Relaxed structures: Fm-3m NiSi2(110) on I-42m Cu2HgGeS4(001)

3 cells of NiSi2(110) on 2 of Cu2HgGeS4(001), with [001] along [100]; the film is strained by +2.2% and −3.7% in the plane and +0.6% along its normal. The learned potential PET-MAD placed the film on the substrate, for up to three pairs of terminations. DFT then relaxed up to 6 Å on each side of the interface, with the rest of the substrate held and the rest of the film rigid, and the same atoms of each slab alone.

The interface (20 Cu, 10 Ge, 10 Hg, 21 Ni, 40 S and 42 Si atoms), relaxed in r2SCAN+rVV10:
143
Lattice="5.4911 0 0 0 10.9823 0 0 0 51.84" pbc="T T F"
Cu 0.001 2.759 6.786
Cu 0.001 8.25 6.786
S 3.838 1.435 6.917
S 1.667 4.066 6.917
S 3.838 6.927 6.917
S 1.667 9.557 6.917
Hg 5.489 0 8.252
Hg 5.489 5.491 8.252
Ge 2.746 2.746 8.381
Ge 2.746 8.237 8.381
S 1.494 1.497 9.774
S 4.003 3.991 9.775
S 1.494 6.988 9.774
S 4.003 9.482 9.775
Cu 2.748 5.487 10.949
Cu 2.748 10.978 10.949
Cu 0.002 2.743 10.961
Cu 0.002 8.234 10.961
S 4.255 1.236 12.15
S 1.236 4.255 12.15
S 4.255 6.727 12.15
S 1.236 9.747 12.15
Ge 0 0 13.565
Hg 2.746 2.746 13.565
Ge 0 5.491 13.565
Hg 2.746 8.237 13.565
S 1.236 1.236 14.98
S 4.255 4.255 14.98
S 1.236 6.727 14.98
S 4.255 9.747 14.98
Cu 2.746 0 16.175
Cu 0 2.746 16.175
Cu 2.746 5.491 16.175
Cu 0 8.237 16.175
S 3.981 1.51 17.37
S 1.51 3.981 17.37
S 3.981 7.001 17.37
S 1.51 9.472 17.37
Hg 0 0 18.785
Ge 2.746 2.746 18.785
Hg 0 5.491 18.785
Ge 2.746 8.237 18.785
S 1.51 1.51 20.2
S 3.981 3.981 20.2
S 1.51 7.001 20.2
S 3.981 9.472 20.2
Cu 2.746 0 21.395
Cu 0 2.746 21.395
Cu 2.746 5.491 21.395
Cu 0 8.237 21.395
S 4.255 1.236 22.59
S 1.236 4.255 22.59
S 4.255 6.727 22.59
S 1.236 9.747 22.59
Ge 0 0 24.005
Hg 2.746 2.746 24.005
Ge 0 5.491 24.005
Hg 2.746 8.237 24.005
S 1.236 1.236 25.42
S 4.255 4.255 25.42
S 1.236 6.727 25.42
S 4.255 9.747 25.42
Cu 2.745 -0.001 26.629
Cu 5.428 2.687 26.622
Cu 2.744 5.489 26.598
Cu 0.062 8.294 26.622
S 1.502 3.946 27.728
S 3.988 7.033 27.726
S 4.007 1.435 27.89
S 1.485 9.545 27.89
Hg 5.488 5.489 29.11
Ge 2.735 2.759 29.179
Ge 2.755 8.218 29.178
Hg 5.489 10.978 29.518
S 3.887 4.111 30.513
S 1.604 6.863 30.508
S 1.522 1.648 30.74
S 3.973 9.32 30.74
Cu 0.007 3.087 31.741
Cu 5.48 7.872 31.745
Ni 2.752 1.746 33.612
Si 1.322 3.625 33.588
Si 4.167 3.604 33.597
Si 1.317 7.319 33.596
Si 4.163 7.301 33.584
Ni 2.731 9.179 33.613
Si 1.208 10.932 33.572
Si 4.275 10.975 33.574
Ni 2.741 5.463 33.667
Si 1.407 1.789 35.437
Si 4.077 9.133 35.437
Si 4.074 1.783 35.466
Si 1.383 5.457 35.466
Si 4.101 5.466 35.464
Si 1.409 9.139 35.465
Ni 5.483 3.619 35.561
Ni 0.001 7.303 35.56
Ni 5.488 10.952 35.618
Ni 2.738 1.804 37.401
Si 1.339 3.63 37.418
Si 4.144 3.629 37.419
Ni 2.742 5.461 37.403
Si 1.341 7.292 37.418
Si 4.146 7.292 37.417
Ni 2.747 9.117 37.401
Si 1.349 10.95 37.437
Si 4.135 10.954 37.437
Si 1.401 1.8 39.318
Si 4.082 1.8 39.318
Ni 5.489 3.63 39.317
Si 1.401 5.461 39.318
Si 4.082 5.461 39.318
Ni 5.489 7.291 39.317
Si 1.401 9.122 39.318
Si 4.082 9.122 39.318
Ni 5.489 10.952 39.317
Ni 2.742 1.802 41.205
Si 1.353 3.633 41.204
Si 4.13 3.633 41.203
Ni 2.742 5.463 41.205
Si 1.353 7.294 41.204
Si 4.13 7.294 41.203
Ni 2.742 9.124 41.205
Si 1.353 10.955 41.204
Si 4.13 10.955 41.203
Ni 5.486 3.636 43.006
Ni 5.486 7.297 43.006
Ni 5.486 10.957 43.006
Si 1.393 1.806 43.161
Si 4.086 1.806 43.161
Si 1.393 5.466 43.161
Si 4.086 5.467 43.161
Si 1.393 9.127 43.161
Si 4.086 9.128 43.161
Ni 2.738 1.812 44.959
Ni 2.738 5.473 44.959
Ni 2.738 9.133 44.959
Si 1.239 3.641 45.068
Si 4.235 3.64 45.064
Si 1.239 7.301 45.068
Si 4.235 7.301 45.064
Si 1.239 10.962 45.068
Si 4.235 10.962 45.064

The strained slab of Fm-3m NiSi2(110) alone (21 Ni and 42 Si atoms), relaxed in r2SCAN+rVV10:
63
Lattice="5.4911 0 0 0 10.9823 0 0 0 25.6" pbc="T T F"
Si 1.238 3.624 7.035
Si 4.248 3.624 7.036
Si 1.239 7.285 7.035
Si 4.248 7.285 7.036
Si 1.238 10.945 7.035
Si 4.248 10.946 7.036
Ni 2.743 1.794 7.129
Ni 2.743 5.455 7.13
Ni 2.744 9.116 7.13
Si 1.403 1.793 8.938
Si 4.084 1.793 8.938
Si 1.403 5.453 8.938
Si 4.084 5.454 8.938
Si 1.404 9.114 8.938
Si 4.084 9.114 8.938
Ni 5.49 3.623 9.08
Ni 5.49 7.284 9.08
Ni 5.49 10.945 9.08
Ni 2.744 1.791 10.895
Si 1.346 3.622 10.908
Si 4.143 3.621 10.908
Ni 2.745 5.452 10.895
Si 1.347 7.282 10.908
Si 4.143 7.282 10.908
Ni 2.744 9.113 10.895
Si 1.347 10.943 10.908
Si 4.143 10.943 10.908
Si 1.404 1.79 12.802
Si 4.085 1.791 12.802
Ni 0 3.62 12.801
Si 1.404 5.451 12.802
Si 4.085 5.452 12.802
Ni 0 7.281 12.801
Si 1.404 9.112 12.802
Si 4.085 9.112 12.802
Ni 0 10.942 12.801
Ni 2.744 1.793 14.689
Si 1.356 3.623 14.688
Si 4.132 3.623 14.687
Ni 2.744 5.453 14.689
Si 1.356 7.284 14.688
Si 4.132 7.284 14.687
Ni 2.744 9.114 14.689
Si 1.356 10.945 14.688
Si 4.132 10.945 14.687
Ni 5.488 3.626 16.491
Ni 5.488 7.287 16.491
Ni 5.488 10.948 16.491
Si 1.395 1.796 16.645
Si 4.089 1.796 16.645
Si 1.395 5.457 16.645
Si 4.089 5.457 16.645
Si 1.395 9.117 16.645
Si 4.089 9.118 16.645
Ni 2.741 1.802 18.443
Ni 2.741 5.463 18.443
Ni 2.741 9.124 18.443
Si 4.238 3.63 18.548
Si 4.238 7.291 18.548
Si 4.238 10.952 18.548
Si 1.242 3.631 18.552
Si 1.242 7.292 18.552
Si 1.242 10.952 18.552
